Relaxed structures from a DFT study of Sb on In's site in InAl7N8 (Cm)

They can include metastable forms and reference structures, such as a clean host or a free molecule. Learned potentials proposed many of the starting structures, and made any amorphous part.

A periodic cell (Al28In3N32Sb, charge +1, net moment 1 μB), relaxed in DD-RSH-CAM:
64
Lattice="-5.0701 6.3149 5.4776 5.0701 6.3149 -5.4776 -5.1002 6.3149 -5.4806" pbc="T T T"
Al -0.022 11.051 -8.194
N -0.736 9.49 -7.467
Al -2.624 9.473 -7.313
Al -2.518 12.63 -7.3
N -0.594 12.63 -7.298
Al -2.624 15.786 -7.312
N 1.907 6.315 -5.46
Al -5.109 9.47 -5.466
N -3.163 9.465 -5.453
In 0.001 9.48 -5.509
N 2.115 9.462 -5.469
In -5.096 12.63 -5.482
N -2.987 12.629 -5.474
Al -5.108 15.79 -5.467
N -3.163 15.793 -5.453
N -2.912 6.312 -5.414
Al -0.05 6.314 -5.44
Al -0.031 12.629 -5.441
N -0.645 7.799 -4.472
N -5.735 7.897 -4.517
Al -2.509 7.923 -4.496
Al 2.5 7.882 -4.529
N -5.754 10.917 -4.482
Al -2.549 11.057 -4.528
N -0.667 11.158 -4.478
Al -2.548 14.201 -4.528
N -5.754 14.343 -4.482
N -5.729 17.371 -4.525
N -3.185 4.716 -2.712
Al -0.009 4.756 -2.725
N 1.909 4.756 -2.72
Al -5.093 7.895 -2.713
N -3.185 7.912 -2.712
Al -0.01 7.873 -2.725
N 1.907 7.874 -2.719
Al -5.113 11.021 -2.74
N -3.206 11.022 -2.725
Al -0.023 11.052 -2.746
Al -5.113 14.239 -2.741
N -3.205 14.237 -2.724
N -0.709 6.314 -1.962
N -5.806 9.456 -1.986
N -0.812 12.626 -1.988
Al -2.503 3.151 -1.825
N -0.581 3.153 -1.822
Al -2.596 6.314 -1.826
Al -2.503 9.478 -1.825
N -0.581 9.476 -1.823
Al -7.575 12.629 -1.835
N -5.665 12.63 -1.826
Al -2.698 12.629 -1.849
N -3.145 6.315 0.025
In -5.067 9.463 -0.029
N -2.953 9.483 0.008
Al -2.533 4.731 0.949
Al -2.532 7.899 0.949
Al -2.566 11.064 0.947
N -5.736 7.786 1.001
Al -7.579 11.019 0.983
N -5.714 11.144 1.006
Al -5.093 7.889 2.735
N -3.177 4.76 2.767
N -3.176 7.869 2.766
Sb -5.009 6.323 5.375

A periodic cell (Al28In3N32Sb), relaxed in DD-RSH-CAM:
64
Lattice="-5.0701 6.3149 5.4776 5.0701 6.3149 -5.4776 -5.1002 6.3149 -5.4806" pbc="T T T"
Al -0.038 11.051 -8.215
N -0.726 9.484 -7.463
Al -2.615 9.46 -7.302
Al -2.511 12.63 -7.284
N -0.588 12.63 -7.288
Al -2.616 15.8 -7.302
In 0.013 9.514 -5.507
N 2.112 9.479 -5.479
In -5.095 12.63 -5.47
N -2.985 12.63 -5.458
Al -0.296 6.315 -5.431
N 1.831 6.315 -5.448
Al -5.119 9.441 -5.446
N -3.159 9.45 -5.444
Al -0.022 12.629 -5.433
Al -5.119 15.818 -5.446
N -3.159 15.81 -5.444
N -5.828 7.909 -4.509
Al -2.441 7.894 -4.52
Al 2.431 7.871 -4.531
N -5.746 10.907 -4.488
Al -2.542 11.05 -4.521
N -0.664 11.18 -4.453
Al -2.541 14.21 -4.521
N -5.746 14.352 -4.488
N -5.828 17.35 -4.509
N -0.569 7.889 -4.402
Al -5.079 11.015 -2.757
Al -5.079 14.244 -2.756
N -3.187 4.727 -2.736
Al 0.016 4.738 -2.682
N 1.919 4.752 -2.681
Al -5.108 7.894 -2.738
N -3.187 7.903 -2.736
Al 0.017 7.892 -2.682
N 1.92 7.878 -2.681
N -3.178 11.011 -2.723
Al -0.026 11.073 -2.713
N -3.178 14.248 -2.723
N -0.706 6.315 -1.951
N -5.796 9.461 -1.986
N -5.582 12.63 -1.942
N -0.815 12.63 -1.885
N -0.574 3.138 -1.794
Al -2.496 3.164 -1.829
Al -2.598 6.315 -1.839
Al -2.496 9.466 -1.829
N -0.575 9.492 -1.794
Al -7.498 12.63 -1.848
Al -2.726 12.63 -1.806
N -3.137 6.315 0.023
In -5.058 9.431 -0.029
N -2.958 9.465 -0.001
Sb -10.113 12.629 -0.036
N -7.408 12.63 -0.009
Al -2.639 11.073 0.947
Al -2.524 4.728 0.953
N -5.734 7.765 1.024
Al -2.524 7.901 0.953
Al -7.511 11.05 0.958
N -5.639 11.056 1.076
N -3.173 4.766 2.766
Al -5.096 7.872 2.765
N -3.173 7.864 2.766

A periodic cell (Al28In3N32Sb, charge -1, net moment 1 μB), relaxed in DD-RSH-CAM:
64
Lattice="-5.0701 6.3149 5.4776 5.0701 6.3149 -5.4776 -5.1002 6.3149 -5.4806" pbc="T T T"
Al -0.052 11.069 -8.205
N -0.728 9.491 -7.448
Al -2.616 9.466 -7.293
Al -2.513 12.635 -7.272
N -0.591 12.637 -7.258
Al -2.608 15.798 -7.305
In 0.007 9.514 -5.488
N 2.104 9.48 -5.488
In -5.092 12.646 -5.462
Al -5.1 15.901 -5.458
Al -0.295 6.319 -5.426
N 1.804 6.323 -5.447
Al -5.122 9.387 -5.434
N -3.146 9.463 -5.438
N -2.981 12.629 -5.445
N -3.127 15.788 -5.441
N -5.855 7.922 -4.468
Al -2.47 7.888 -4.53
Al 2.455 7.871 -4.525
N -5.731 10.907 -4.505
Al -2.531 11.052 -4.508
Al -2.53 14.207 -4.514
N -5.732 14.388 -4.504
N -5.848 17.376 -4.454
N -0.588 7.888 -4.395
N -0.651 11.181 -4.432
Al -5.125 7.889 -2.753
Al -5.085 11.015 -2.766
Al -5.088 14.263 -2.766
N -3.193 4.734 -2.74
Al 0.009 4.74 -2.669
N 1.906 4.758 -2.664
N -3.196 7.904 -2.733
Al 0.002 7.895 -2.678
N 1.902 7.875 -2.668
N -3.188 11.015 -2.719
Al -0.012 11.087 -2.663
N -3.193 14.261 -2.728
N -5.79 9.468 -1.975
N -5.584 12.638 -1.957
N -0.712 6.317 -1.943
Al -7.497 12.62 -1.862
N -0.856 12.658 -1.944
N -0.584 3.146 -1.792
Al -2.502 3.167 -1.831
Al -2.602 6.321 -1.841
Al -2.502 9.469 -1.828
N -0.595 9.482 -1.801
Al -2.735 12.643 -1.804
Sb -10.007 12.549 -0.146
N -3.127 6.323 0.024
In -5.055 9.441 -0.024
N -2.958 9.483 0.004
N -7.387 12.622 -0.018
Al -5.085 6.316 0.064
Al -2.507 4.722 0.937
Al -2.509 7.92 0.948
Al -7.514 11.042 0.947
N -5.721 7.775 1.028
Al -2.63 11.097 0.96
N -5.641 11.06 1.088
N -3.146 4.756 2.735
Al -5.101 7.879 2.781
N -3.166 7.87 2.76

A periodic cell (Al28In3N32Sb, charge -2), relaxed in DD-RSH-CAM:
64
Lattice="-5.0701 6.3149 5.4776 5.0701 6.3149 -5.4776 -5.1002 6.3149 -5.4806" pbc="T T T"
Al -0.085 11.038 -8.243
N -0.715 9.453 -7.414
Al -2.601 9.475 -7.318
Al -2.524 12.627 -7.276
Al -2.63 15.801 -7.292
N -0.604 12.621 -7.248
Sb -4.849 6.553 -5.66
In 0.008 9.51 -5.482
N 2.098 9.458 -5.474
In -5.092 12.587 -5.472
Al -0.302 6.319 -5.436
N 1.78 6.3 -5.445
N -3.1 9.51 -5.443
N -2.982 12.646 -5.446
N -3.162 15.808 -5.442
Al -5.158 15.876 -5.409
Al 2.432 7.838 -4.517
Al -2.443 7.934 -4.546
N -5.736 10.851 -4.518
Al -2.526 11.072 -4.515
Al -2.538 14.221 -4.501
N -5.73 14.309 -4.519
N -5.881 7.915 -4.424
N -0.578 7.886 -4.377
N -0.651 11.18 -4.439
N -5.949 17.155 -4.373
N -3.206 7.902 -2.755
Al -5.094 10.987 -2.781
Al -5.094 14.243 -2.774
N -3.217 4.736 -2.737
Al -0.033 4.75 -2.69
N 1.861 4.767 -2.656
Al -5.142 7.87 -2.728
Al -0.006 7.898 -2.657
N 1.888 7.878 -2.658
N -3.201 11.004 -2.736
Al -0.046 11.076 -2.68
N -3.197 14.246 -2.717
N -5.814 9.456 -1.967
N -5.583 12.612 -1.978
N -0.861 12.594 -1.954
N -0.735 6.325 -1.943
Al -7.486 12.666 -1.898
Al -2.522 3.172 -1.836
N -0.631 3.183 -1.821
Al -2.623 6.312 -1.848
Al -2.52 9.469 -1.838
N -0.6 9.488 -1.789
Al -2.726 12.614 -1.793
N -7.381 12.674 -0.054
Al 0.014 3.005 -0.014
N -3.136 6.305 0.018
In -5.101 9.439 0.001
N -3.016 9.452 -0.04
Al -5.093 6.324 0.075
Al -2.512 4.703 0.94
Al -2.506 7.921 0.915
Al -7.603 11.097 0.926
Al -2.617 11.049 0.958
N -5.729 7.77 1.064
N -5.703 11.079 1.072
N -3.127 7.897 2.699
N -3.173 4.77 2.759
Al -5.072 7.867 2.863

A periodic cell (Al28In3N32Sb, charge -3, net moment 1 μB), relaxed in DD-RSH-CAM:
64
Lattice="-5.0701 6.3149 5.4776 5.0701 6.3149 -5.4776 -5.1002 6.3149 -5.4806" pbc="T T T"
Al -0.071 11.062 -8.262
N -0.715 9.471 -7.428
Al -2.598 9.481 -7.32
Al -2.527 12.631 -7.273
Al -2.624 15.793 -7.305
N -0.607 12.624 -7.245
Sb -4.687 6.48 -5.57
Al -5.086 9.287 -5.47
In -0.023 9.51 -5.477
N 2.067 9.462 -5.489
In -5.09 12.597 -5.464
Al -0.298 6.313 -5.436
N 1.749 6.304 -5.449
N -3.09 9.524 -5.449
N -2.979 12.646 -5.439
N -3.144 15.792 -5.444
Al -5.144 15.914 -5.424
Al -2.498 7.898 -4.558
Al 2.415 7.848 -4.523
N -5.732 10.852 -4.533
Al -2.516 11.074 -4.502
Al -2.528 14.218 -4.496
N -5.729 14.335 -4.536
N -0.604 7.882 -4.373
N -5.94 7.954 -4.423
N -0.642 11.186 -4.423
N -5.967 17.169 -4.377
Al -5.136 7.857 -2.772
Al -5.102 10.985 -2.79
Al -5.103 14.254 -2.787
N -3.199 4.727 -2.721
Al -0.033 4.734 -2.674
N 1.858 4.772 -2.651
N -3.193 7.913 -2.724
Al -0.025 7.901 -2.658
N 1.866 7.871 -2.651
N -3.213 11 -2.735
N -3.212 14.26 -2.725
Al -0.036 11.117 -2.634
N -5.809 9.449 -1.973
N -5.581 12.618 -2.018
N -0.901 12.619 -1.963
N -0.734 6.317 -1.936
Al -7.506 12.649 -1.912
Al -2.517 3.162 -1.829
N -0.615 3.154 -1.801
Al -2.622 6.316 -1.843
Al -2.518 9.476 -1.834
N -0.601 9.495 -1.788
Al -2.731 12.624 -1.798
N -7.305 12.645 -0.087
N -3.133 6.309 0.021
In -5.107 9.437 -0.006
N -3.022 9.464 -0.036
Al -5.091 6.322 0.078
Al -2.509 4.691 0.926
Al -2.504 7.934 0.91
Al -7.605 11.097 0.924
Al -2.634 11.061 0.956
N -5.721 7.77 1.065
N -5.696 11.066 1.092
N -3.157 4.748 2.725
N -3.129 7.905 2.692
Al -5.077 7.832 2.881

A periodic cell (Al28In3N32Sb, charge -4), relaxed in DD-RSH-CAM:
64
Lattice="-5.0701 6.3149 5.4776 5.0701 6.3149 -5.4776 -5.1002 6.3149 -5.4806" pbc="T T T"
Al -0.045 11.094 -8.279
N -0.73 9.489 -7.449
Al -2.611 9.477 -7.313
Al -2.524 12.63 -7.271
Al -2.612 15.783 -7.313
N -0.604 12.629 -7.248
N 1.733 6.314 -5.455
In -0.043 9.493 -5.491
N 2.042 9.462 -5.494
In -5.085 12.629 -5.45
Sb -4.541 6.32 -5.447
Al -0.29 6.315 -5.433
Al -5.109 9.285 -5.443
N -3.108 9.504 -5.445
N -2.975 12.63 -5.434
Al -0.02 12.63 -5.402
N -3.109 15.758 -5.445
Al -5.111 15.973 -5.441
N -5.738 10.877 -4.55
N -5.738 14.38 -4.55
Al -2.537 7.858 -4.543
Al 2.418 7.861 -4.523
Al -2.51 11.062 -4.489
Al -2.51 14.199 -4.489
N -0.622 7.876 -4.366
N -5.977 8.03 -4.392
N -0.635 11.166 -4.441
N -5.977 17.224 -4.389
Al -5.114 7.85 -2.802
Al -5.112 10.984 -2.803
Al -5.112 14.275 -2.803
N -3.167 4.706 -2.679
Al -0.034 4.723 -2.654
N -3.167 7.925 -2.678
Al -0.035 7.906 -2.654
N -3.234 10.981 -2.736
N -3.234 14.279 -2.736
N 1.853 4.77 -2.644
N 1.853 7.861 -2.644
Al -0.034 11.149 -2.608
N -5.577 12.629 -2.057
N -0.98 12.63 -2.109
N -5.801 9.454 -1.973
N -0.726 6.315 -1.923
Al -7.515 12.63 -1.924
Al -2.512 3.142 -1.814
N -0.601 3.126 -1.787
Al -2.613 6.315 -1.829
Al -2.512 9.488 -1.814
N -0.6 9.505 -1.786
Al -2.744 12.63 -1.826
N -7.256 12.629 -0.122
N -3.13 6.315 0.03
In -5.112 9.452 -0.015
N -3.028 9.483 -0.016
Al -2.515 4.683 0.917
Al -2.515 7.947 0.916
Al -7.606 11.087 0.935
N -5.706 7.779 1.036
Al -2.65 11.083 0.955
N -5.692 11.068 1.112
N -3.146 4.733 2.705
N -3.145 7.898 2.705
Al -5.103 7.797 2.87

A periodic cell (Al28In3N32Sb, charge -2, net moment 2 μB), relaxed in DD-RSH-CAM:
64
Lattice="-5.0701 6.3149 5.4776 5.0701 6.3149 -5.4776 -5.1002 6.3149 -5.4806" pbc="T T T"
Al -0.053 11.081 -8.256
N -0.731 9.493 -7.46
Al -2.618 9.468 -7.309
Al -2.525 12.63 -7.277
N -0.607 12.63 -7.26
Al -2.618 15.792 -7.309
Sb -4.807 6.315 -5.469
N 1.766 6.315 -5.453
In -0.021 9.514 -5.498
N 2.071 9.474 -5.489
In -5.099 12.63 -5.464
Al -0.301 6.315 -5.44
Al -5.126 9.363 -5.449
N -3.141 9.475 -5.444
N -2.989 12.63 -5.445
Al -0.029 12.63 -5.411
N -3.14 15.785 -5.444
Al -5.126 15.896 -5.448
Al -2.49 7.875 -4.536
Al 2.42 7.863 -4.532
N -5.912 7.96 -4.461
N -5.745 10.89 -4.518
Al -2.534 11.054 -4.505
Al -2.534 14.206 -4.505
N -5.744 14.369 -4.519
N -5.911 17.299 -4.461
N -0.599 7.887 -4.39
N -0.658 11.179 -4.431
Al -5.123 7.864 -2.778
Al -5.099 11.001 -2.777
Al -5.099 14.258 -2.777
N -3.186 4.718 -2.719
Al -0.015 4.731 -2.675
N 1.881 4.76 -2.666
N -3.186 7.912 -2.719
Al -0.015 7.899 -2.674
N 1.881 7.87 -2.666
N -3.205 11.003 -2.727
N -3.206 14.257 -2.727
Al -0.034 11.109 -2.647
N -5.801 9.452 -1.983
N -5.589 12.63 -1.997
N -0.723 6.315 -1.943
Al -7.515 12.629 -1.883
N -0.873 12.63 -1.935
N -0.597 3.14 -1.794
Al -2.51 3.157 -1.827
Al -2.613 6.315 -1.841
Al -2.51 9.473 -1.827
N -0.597 9.489 -1.794
Al -2.721 12.63 -1.802
N -7.328 12.629 -0.059
N -3.14 6.315 0.023
In -5.09 9.431 -0.021
N -2.998 9.471 -0.011
Al -2.523 4.708 0.933
Al -2.523 7.922 0.934
Al -7.56 11.069 0.942
Al -2.649 11.082 0.946
N -5.728 7.766 1.046
N -5.668 11.057 1.087
N -3.162 4.749 2.733
N -3.162 7.881 2.733
Al -5.104 7.836 2.831
